Relaxed point defects in Ge3Si (P-4m2)

Each is one defect in a periodic cell, named by the atoms that it adds and removes. Nearby atoms may have rearranged, and its site needn't be the most stable one. Unless it was free, the lattice is the bulk crystal's, which may come from another functional.

Fe in place of one Ge atom (FeGe35Si12, charge -1, atomic moments summing to 2.7 μB), loosely relaxed in r2SCAN:
48
Lattice="-3.9667 -7.9333 -5.6037 3.9667 -7.9333 5.6037 -7.9333 3.9667 5.6037" pbc="T T T"
Si -1.988 -9.925 -2.789
Si -5.938 -5.952 -2.8
Si -1.982 -5.951 -2.799
Ge -1.972 -11.931 -1.445
Ge -5.962 -7.93 -1.421
Ge -1.964 -7.936 -1.431
Ge -5.936 -3.962 -1.435
Ge -1.97 -3.951 -1.44
Ge 0 -11.991 0.01
Ge -3.96 -7.93 -0.006
Ge -7.934 -3.967 -0.034
Ge -3.955 -3.957 0.001
Ge 0.003 -3.887 0.009
Ge 0.007 -14.04 1.443
Ge 0.011 -9.951 1.418
Ge -3.963 -9.921 1.412
Ge -7.944 -5.938 1.426
Ge -3.972 -5.949 1.425
Ge 0.001 -5.928 1.416
Ge -7.937 -1.992 1.421
Ge -3.962 -1.969 1.429
Ge 0.008 -1.831 1.436
Si -5.936 -9.94 2.791
Si -1.976 -9.923 2.789
Si -5.962 -5.955 2.802
Si 1.965 -5.979 2.802
Si -1.985 -5.95 2.793
Si -5.953 -1.975 2.796
Si -1.972 -1.975 2.807
Ge -6.004 -11.898 4.199
Ge -5.96 -7.956 4.156
Ge -1.99 -7.939 4.159
Ge 2.04 -7.949 4.207
Ge -5.945 -3.965 4.162
Ge -1.983 -3.971 4.164
Ge -5.953 0.017 4.161
Ge -3.974 -7.941 5.593
Ge 0.005 -7.942 5.565
Ge -7.927 -3.969 5.604
Ge -3.963 -3.971 5.608
Ge 0.009 -3.977 5.593
Ge -3.978 0.001 5.617
Ge -3.96 -5.964 7.034
Ge 0.011 -5.965 7.018
Ge -3.974 -1.987 7.04
Si -5.953 -5.945 8.398
Si -1.96 -5.933 8.395
Fe -3.961 -3.967 11.165

Mn in place of one Si atom (Ge36MnSi11, charge +3, atomic moments summing to 2.5 μB), loosely relaxed in r2SCAN:
48
Lattice="-3.9667 -7.9333 -5.6037 3.9667 -7.9333 5.6037 -7.9333 3.9667 5.6037" pbc="T T T"
Si -5.969 -5.952 -2.794
Mn -1.976 -5.926 -2.753
Ge -1.989 -11.919 -1.408
Ge -2.004 -8.008 -1.415
Ge -5.958 -7.938 -1.422
Ge -5.952 -3.966 -1.418
Ge -1.984 -3.876 -1.391
Ge -3.992 -7.939 0
Ge -7.939 -3.971 -0.01
Ge -3.979 -3.963 -0.001
Ge -0.028 -13.903 1.447
Ge -7.929 -5.96 1.426
Ge -0.002 -5.954 1.437
Ge -3.965 -5.948 1.441
Ge -7.903 -1.976 1.413
Ge -3.959 -1.978 1.442
Ge -0.001 -1.987 1.448
Ge -3.978 -9.918 1.459
Ge -0.015 -9.909 1.454
Si -5.964 -9.923 2.791
Si -1.994 -9.918 2.8
Si -9.903 -5.986 2.774
Si -5.952 -5.957 2.779
Si -1.978 -5.954 2.78
Si -5.942 -1.981 2.798
Si -1.974 -1.985 2.795
Ge -5.949 -11.904 4.181
Ge -5.95 -7.923 4.181
Ge -1.974 -7.926 4.185
Ge 1.978 -7.91 4.197
Ge -5.942 -3.968 4.174
Ge -1.982 -3.965 4.182
Ge -5.946 -0.002 4.174
Ge -7.922 -7.933 5.599
Ge -3.965 -7.919 5.584
Ge 0.001 -7.927 5.599
Ge -7.926 -3.976 5.576
Ge -3.96 -3.97 5.582
Ge -0.004 -3.972 5.595
Ge -7.915 -0.002 5.586
Ge -3.967 -0.009 5.585
Ge -7.921 3.949 5.588
Ge -3.969 -5.937 7.043
Ge -0.018 -5.949 7.048
Ge -3.976 -1.98 7.051
Si -5.95 -5.91 8.387
Si -1.989 -5.948 8.398
Si -5.952 -1.984 8.392

Mn in place of one Si atom (Ge36MnSi11, charge +1, atomic moments summing to 2.4 μB), loosely relaxed in r2SCAN:
48
Lattice="-3.9667 -7.9333 -5.6037 3.9667 -7.9333 5.6037 -7.9333 3.9667 5.6037" pbc="T T T"
Si -5.962 -5.949 -2.786
Mn -1.974 -5.942 -2.734
Ge -1.988 -11.919 -1.42
Ge -1.99 -8.002 -1.432
Ge -5.951 -7.935 -1.433
Ge -5.954 -3.956 -1.422
Ge -1.998 -3.895 -1.425
Ge -3.976 -7.949 0.004
Ge -7.946 -3.976 0.002
Ge -3.976 -3.959 0.012
Ge -0.002 -13.874 1.449
Ge -3.974 -9.933 1.443
Ge -0.005 -9.918 1.449
Ge -7.928 -5.962 1.42
Ge -3.962 -5.957 1.423
Ge -0.004 -5.953 1.422
Ge -7.934 -1.978 1.433
Ge -3.967 -1.969 1.44
Ge -0.003 -1.976 1.44
Si -5.959 -9.919 2.808
Si -1.992 -9.912 2.809
Si -9.909 -5.982 2.778
Si -5.949 -5.95 2.792
Si -1.983 -5.946 2.795
Si -5.948 -1.989 2.823
Si -1.979 -1.984 2.809
Ge -5.952 -11.905 4.168
Ge -5.947 -7.931 4.162
Ge -1.98 -7.929 4.166
Ge 1.977 -7.907 4.189
Ge -5.944 -3.978 4.173
Ge -1.98 -3.971 4.162
Ge -5.949 0.003 4.174
Ge -7.924 -7.911 5.598
Ge -3.971 -7.918 5.596
Ge -0.006 -7.933 5.608
Ge -7.936 -3.978 5.594
Ge -3.959 -3.966 5.598
Ge -0.005 -3.967 5.605
Ge -7.935 0.005 5.593
Ge -3.965 -0.01 5.598
Ge -7.925 3.957 5.602
Ge -3.963 -5.944 7.028
Ge -0.008 -5.949 7.029
Ge -3.965 -1.989 7.029
Si -1.984 -5.956 8.407
Si -5.945 -5.915 8.391
Si -5.95 -1.981 8.385

Mn in place of one Si atom (Ge36MnSi11, charge -1, atomic moments summing to 3.6 μB), relaxed in r2SCAN:
48
Lattice="-3.9667 -7.9333 -5.6037 3.9667 -7.9333 5.6037 -7.9333 3.9667 5.6037" pbc="T T T"
Si -5.976 -5.961 -2.848
Ge -1.997 -11.887 -1.454
Ge -5.939 -3.989 -1.458
Ge -5.949 -7.917 -1.434
Ge -1.981 -7.919 -1.378
Ge -1.981 -3.974 -1.374
Ge -0.036 -11.923 -0.014
Ge -3.97 -7.952 0.023
Ge 0.002 -7.954 0.02
Ge -7.936 -7.923 0.004
Ge -7.898 -3.949 -0.01
Ge -3.97 -3.949 0.019
Ge 0.003 -3.932 0.02
Ge -0.03 -13.89 1.433
Ge -0.004 -9.951 1.423
Ge -3.989 -9.934 1.45
Ge -7.923 -5.931 1.431
Ge -3.973 -5.95 1.436
Ge 0.013 -5.944 1.419
Ge -7.899 -1.977 1.439
Ge 0.022 -1.947 1.444
Ge -3.941 -1.967 1.454
Si 1.965 -9.962 2.802
Si -5.96 -9.928 2.826
Si -1.985 -9.924 2.796
Si -5.948 -5.953 2.819
Si -9.904 -5.908 2.809
Si -1.971 -5.938 2.786
Si 1.977 -5.949 2.793
Mn -9.915 -1.98 2.788
Si -5.922 -1.973 2.785
Si -1.958 -1.972 2.812
Ge 1.973 -7.952 4.149
Ge -1.974 -7.923 4.139
Ge -5.953 -11.912 4.191
Ge -5.952 -7.939 4.187
Ge -5.953 -3.955 4.167
Ge -1.985 -3.966 4.167
Ge -5.956 0.001 4.173
Ge -3.933 -7.95 5.59
Ge -0.003 -7.937 5.598
Ge 3.935 -7.925 5.589
Ge -3.974 -3.97 5.608
Ge -0.007 -3.97 5.606
Ge -3.987 -5.967 7.029
Ge -0.039 -5.957 7.038
Ge -3.966 -1.982 7.035
Si -2.013 -5.951 8.41

Mn in place of one Si atom (Ge36MnSi11, charge -3, atomic moments summing to 3.8 μB), loosely relaxed in r2SCAN:
48
Lattice="-3.9667 -7.9333 -5.6037 3.9667 -7.9333 5.6037 -7.9333 3.9667 5.6037" pbc="T T T"
Si -1.972 -9.919 -2.758
Si -5.971 -5.958 -2.849
Mn -2.023 -5.932 -2.783
Ge -1.993 -11.91 -1.462
Ge -1.961 -7.939 -1.464
Ge -5.936 -3.99 -1.46
Ge -1.955 -3.936 -1.451
Ge -5.935 -7.917 -1.439
Ge -0.032 -11.935 0.006
Ge -3.929 -7.964 0.007
Ge -0.014 -7.976 0.005
Ge -7.923 -7.919 0.01
Ge -7.89 -3.942 0.02
Ge -3.934 -3.941 0
Ge -0.014 -3.919 0.02
Ge -0.028 -13.91 1.437
Ge 0.002 -9.947 1.44
Ge -3.964 -5.95 1.414
Ge 0.008 -5.948 1.387
Ge -3.995 -9.927 1.455
Ge -7.933 -5.941 1.45
Ge -7.952 -1.983 1.492
Ge -3.959 -1.974 1.454
Ge 0.032 -1.958 1.457
Si -5.961 -9.928 2.825
Si -1.984 -9.928 2.797
Si 1.959 -9.906 2.835
Si -5.93 -5.955 2.81
Si -1.962 -5.942 2.774
Si -5.937 -1.965 2.787
Si -1.959 -1.965 2.803
Ge -1.985 -7.921 4.13
Ge 1.966 -7.922 4.134
Ge -5.954 -11.906 4.195
Ge -5.95 -7.935 4.185
Ge -5.949 -3.954 4.161
Ge -1.977 -3.964 4.151
Ge -5.959 0.001 4.177
Ge -3.932 -7.962 5.623
Ge -0.008 -7.931 5.603
Ge 3.927 -7.927 5.601
Ge -3.962 -3.978 5.61
Ge -0.001 -3.974 5.615
Ge -4.001 -5.959 7.049
Ge -0.051 -5.96 7.047
Ge -3.966 -1.984 7.029
Si -2.015 -5.944 8.424
Si -5.962 -1.979 8.381

Mn in place of one Si atom (Ge36MnSi11, charge -2, atomic moments summing to 4.2 μB), relaxed in r2SCAN:
48
Lattice="-3.9667 -7.9333 -5.6037 3.9667 -7.9333 5.6037 -7.9333 3.9667 5.6037" pbc="T T T"
Si -1.968 -9.919 -2.759
Si -5.964 -5.959 -2.85
Mn -1.982 -5.943 -2.786
Ge -1.991 -11.911 -1.459
Ge -5.932 -3.993 -1.454
Ge -1.976 -7.957 -1.428
Ge -5.941 -7.919 -1.434
Ge -1.97 -3.936 -1.422
Ge -0.037 -11.93 0.001
Ge -3.947 -7.969 0.011
Ge -0.018 -7.973 0.011
Ge -7.934 -7.921 0.002
Ge -7.895 -3.95 -0.001
Ge -3.946 -3.935 0.008
Ge -0.02 -3.917 0.024
Ge -0.012 -13.901 1.426
Ge 0.009 -9.945 1.437
Ge -3.96 -5.951 1.408
Ge -7.93 -5.938 1.435
Ge 0.006 -5.946 1.392
Ge -7.911 -1.98 1.434
Ge -3.994 -9.932 1.452
Ge -3.948 -1.97 1.457
Ge 0.039 -1.956 1.454
Si -5.965 -9.93 2.833
Si -1.985 -9.927 2.802
Si 1.961 -9.912 2.841
Si -5.937 -5.952 2.806
Si -1.968 -5.94 2.78
Si 1.967 -5.947 2.787
Si -5.935 -1.965 2.787
Si -1.955 -1.969 2.81
Ge -1.978 -7.919 4.141
Ge 1.969 -7.923 4.141
Ge -5.96 -11.912 4.2
Ge -5.953 -7.932 4.186
Ge -5.959 -3.955 4.162
Ge -1.982 -3.965 4.162
Ge -5.97 0.004 4.18
Ge -3.937 -7.948 5.603
Ge -0.004 -7.932 5.603
Ge 3.924 -7.925 5.603
Ge -3.974 -3.973 5.606
Ge -0.004 -3.974 5.609
Ge -3.999 -5.959 7.039
Ge -0.041 -5.956 7.042
Ge -3.968 -1.982 7.031
Si -2.016 -5.947 8.418

Mn in place of one Si atom (Ge36MnSi11, atomic moments summing to 3 μB), loosely relaxed in r2SCAN:
48
Lattice="-3.9667 -7.9333 -5.6037 3.9667 -7.9333 5.6037 -7.9333 3.9667 5.6037" pbc="T T T"
Si -6.045 -5.948 -2.802
Ge -1.989 -7.977 -1.458
Ge -1.994 -3.933 -1.458
Ge -1.989 -11.918 -1.427
Ge -5.958 -7.934 -1.446
Ge -5.97 -3.959 -1.432
Ge -0.019 -15.844 0.022
Ge -0.014 -11.917 0.015
Ge -7.925 -7.939 0.003
Ge -3.969 -7.941 -0.014
Ge -3.966 -3.968 -0.016
Ge -7.926 -3.944 0.036
Ge -3.986 -9.923 1.433
Ge -0.021 -9.922 1.422
Ge -7.904 -5.957 1.431
Ge -3.96 -5.957 1.419
Ge -0.006 -5.954 1.408
Ge -3.906 -1.98 1.42
Ge 0.027 -1.979 1.416
Ge -0.083 -13.88 1.524
Ge -7.848 -1.974 1.511
Si -5.957 -9.917 2.821
Si -2 -9.909 2.798
Si 1.959 -9.888 2.784
Si -9.895 -5.977 2.775
Si -5.932 -5.96 2.816
Si -1.978 -5.948 2.791
Mn -9.908 -1.985 2.774
Si -5.855 -1.986 2.796
Si -1.943 -1.984 2.791
Ge -5.955 -11.886 4.209
Ge -5.944 -7.944 4.199
Ge -1.986 -7.929 4.163
Ge 1.967 -7.914 4.184
Ge -5.926 -3.968 4.166
Ge -1.978 -3.967 4.156
Ge -5.935 -0.005 4.17
Ge -3.95 -7.944 5.632
Ge -0.014 -7.925 5.611
Ge -7.94 -3.974 5.57
Ge -3.955 -3.967 5.607
Ge -0.012 -3.968 5.605
Ge -7.94 0.002 5.57
Ge -3.981 -5.945 7.043
Ge -0.07 -5.943 7.045
Ge -3.966 -1.986 7.039
Si -2.023 -5.94 8.438
Si -5.96 -1.984 8.385
